Relaxed surfaces of Zr2SeO3 (P21)

Miller indices refer to the conventional cell with roughly a = 5.7 Å, b = 6.0 Å, c = 5.5 Å, beta = 98.0°. A slab's termination, or an adsorbate's site, needn't be the most stable one. Unless it was free, the lattice is the bulk crystal's, which may come from another functional.

A (101) slab (18 O, 6 Se and 12 Zr atoms), relaxed in r2SCAN:
36
Lattice="5.9329 0 0 0 8.3805 0 0 0 25.4746" pbc="T T F"
Se 4.915 1.196 7.398
O 1.939 0.059 8.265
O 3.457 4.741 8.262
O 0.522 5.226 8.429
Zr 0.386 7.349 8.584
Zr 5.003 3.59 8.664
Zr 3.287 0.664 9.627
Zr 2.135 4.414 9.726
O 3.454 2.67 9.792
O 0.612 2.967 9.972
O 4.93 7.877 9.972
Se 1.771 6.915 10.758
Se 4.728 5.09 11.111
O 3.551 0.63 11.843
O 1.918 4.158 11.892
O 0.572 0.924 12.145
Zr 0.318 2.96 12.103
Zr 5.142 7.676 12.124
O 3.539 6.755 13.329
Zr 2.176 0.004 13.351
Zr 3.285 4.719 13.372
O 4.884 3.521 13.582
O 0.585 7.05 13.631
Se 1.762 2.59 14.364
Se 4.738 0.764 14.717
O 3.579 4.713 15.502
O 1.964 8.183 15.503
Zr 5.102 3.266 15.748
O 0.488 5.009 15.683
Zr 0.321 7.016 15.847
Zr 2.036 4.089 16.811
Zr 3.353 0.33 16.891
O 3.488 2.454 17.045
O 0.49 2.939 17.213
O 4.906 7.621 17.209
Se 1.949 6.484 18.076

A (10-1) slab (18 O, 6 Se and 12 Zr atoms), relaxed in r2SCAN:
36
Lattice="5.9329 0 0 0 7.2454 0 0 0 25.854" pbc="T T F"
Se 1.528 5.678 7.243
O 3.673 3.203 7.62
O 0.581 2.657 7.708
Zr 0.271 0.661 8.007
O 4.701 6.391 8.27
Zr 5.18 4.295 8.364
Zr 2.274 3.08 9.001
O 1.901 0.909 9.067
Zr 3.214 6.633 9.639
O 3.536 4.61 9.782
Se 4.755 1.612 9.981
O 0.561 4.269 9.966
Se 1.815 2.123 11.743
O 3.565 6.765 11.671
O 0.637 6.47 11.908
Zr 0.342 4.349 12.021
Zr 5.195 0.726 12.565
O 4.932 2.85 12.67
O 1.966 4.666 13.184
Zr 2.228 6.79 13.289
Zr 3.308 3.167 13.833
O 3.604 1.046 13.946
Se 4.781 5.392 14.111
O 0.598 0.75 14.183
O 3.528 3.247 15.888
Se 1.788 5.904 15.873
O 0.57 2.906 16.072
Zr 0.248 0.882 16.215
O 4.868 6.606 16.787
Zr 5.241 4.435 16.853
Zr 2.214 3.221 17.49
O 1.735 1.125 17.584
Zr 3.238 6.855 17.847
O 3.547 4.859 18.146
O 0.707 4.312 18.234
Se 4.494 1.838 18.611

A (111) slab (24 O, 8 Se and 16 Zr atoms), relaxed in r2SCAN with the first 19 atoms held:
48
Lattice="8.0562 0 0 3.8188 7.2303 0 0 0 26.5447" pbc="T T F"
Zr 3.939 2.609 11.195
Zr 7.062 3.567 11.681
Se 9.927 4.395 11.824
Zr 10.408 7.136 11.762
O 5.779 1.793 11.868
Zr 6.003 7.203 12.239
O 7.215 5.552 12.418
O 4.028 6.744 12.825
O 2.892 1.763 12.863
O 7.732 3.204 13.681
Se 4.817 3.976 13.7
O 9.669 6.723 13.722
Zr 8.308 5.17 14.285
Zr 3.375 6.128 14.772
Zr 2.902 2.466 14.853
Se 6.24 6.955 14.915
O 10.148 4.353 14.958
Zr 6.553 2.534 15.33
O 7.765 0.882 15.509
Se 7.918 5.87 7.263
O 1.287 1.16 7.564
O 3.222 5.402 7.827
Se 5.627 1.944 7.964
Zr 7.857 0.033 8.366
Zr 2.919 0.853 8.59
Zr 6.099 4.53 8.721
Zr 9.814 4.694 9.068
O 5.432 6.411 9.142
O 2.897 2.93 9.34
O 7.748 4.173 9.756
O 10.229 6.549 9.819
O 3.458 0.643 10.63
O 5.326 4.077 10.629
Se 8.518 1.453 10.667
O 4.561 2.147 15.952
O 7.336 4.295 15.982
O 4.062 5.685 16.715
Se 9.221 6.619 16.729
O 2.12 2.011 16.846
Zr 0.772 0.364 17.409
Zr 3.888 1.612 17.806
Zr 7.433 5.117 17.903
Se 6.748 2.363 18.206
O 6.534 7.022 18.23
Zr 2.822 5.109 18.363
O 3.662 3.322 18.736
O 8.946 4.799 19.025
O 3.722 6.695 19.014

A (120) slab (24 O, 8 Se and 16 Zr atoms), relaxed in r2SCAN with the first 22 atoms held:
48
Lattice="5.4501 0 0 -1.6271 12.6173 0 0 0 24.6693" pbc="T T F"
O 0.951 6.831 10.435
O 2.136 0.572 10.491
Se 3.979 10.787 10.529
Zr -0.543 8.182 10.846
Zr 3.553 2.096 10.965
Zr 0.811 4.761 11.161
Se 3.667 5.82 11.244
Zr 1.384 11.447 11.362
O 0.874 9.425 11.847
O 4.268 0.47 11.933
O 2.058 3.191 11.857
O 4.191 8.285 12.736
Se 4.793 3.084 13.147
O 1.322 5.486 13.109
O 0.138 11.744 13.053
Zr 0.27 0.478 13.464
Zr 2.739 7.01 13.583
Zr -0.002 9.675 13.779
Se 2.853 10.734 13.862
Zr 2.198 3.743 13.98
O 1.687 1.722 14.465
O 1.244 8.105 14.475
Se 4.148 5.204 7.268
O -1.301 11.076 7.55
O 1.398 1.782 7.783
O 1.726 8.183 7.775
Zr 0.23 3.288 8.275
Zr 2.786 9.869 8.367
Se 4.166 1.043 8.478
Zr -0.283 12.534 8.577
Zr 2.369 6.619 8.743
O 1.52 4.613 9.216
O 3.728 8.153 9.217
O 1.254 10.903 9.244
O -0.39 3.307 10.22
O 3.495 5.369 14.607
O 4.988 0.569 15.522
O 0.38 10.384 15.642
O 1.127 3.976 15.685
Se 3.895 7.957 16.026
Zr -0.356 5.336 16.097
Zr 0.842 1.887 16.324
Zr 1.748 11.775 16.255
Zr 1.307 8.582 16.491
O 2.111 0.535 17.001
O 0.86 6.669 16.96
O 2.16 10.269 17.388
Se 4.233 3.372 17.523
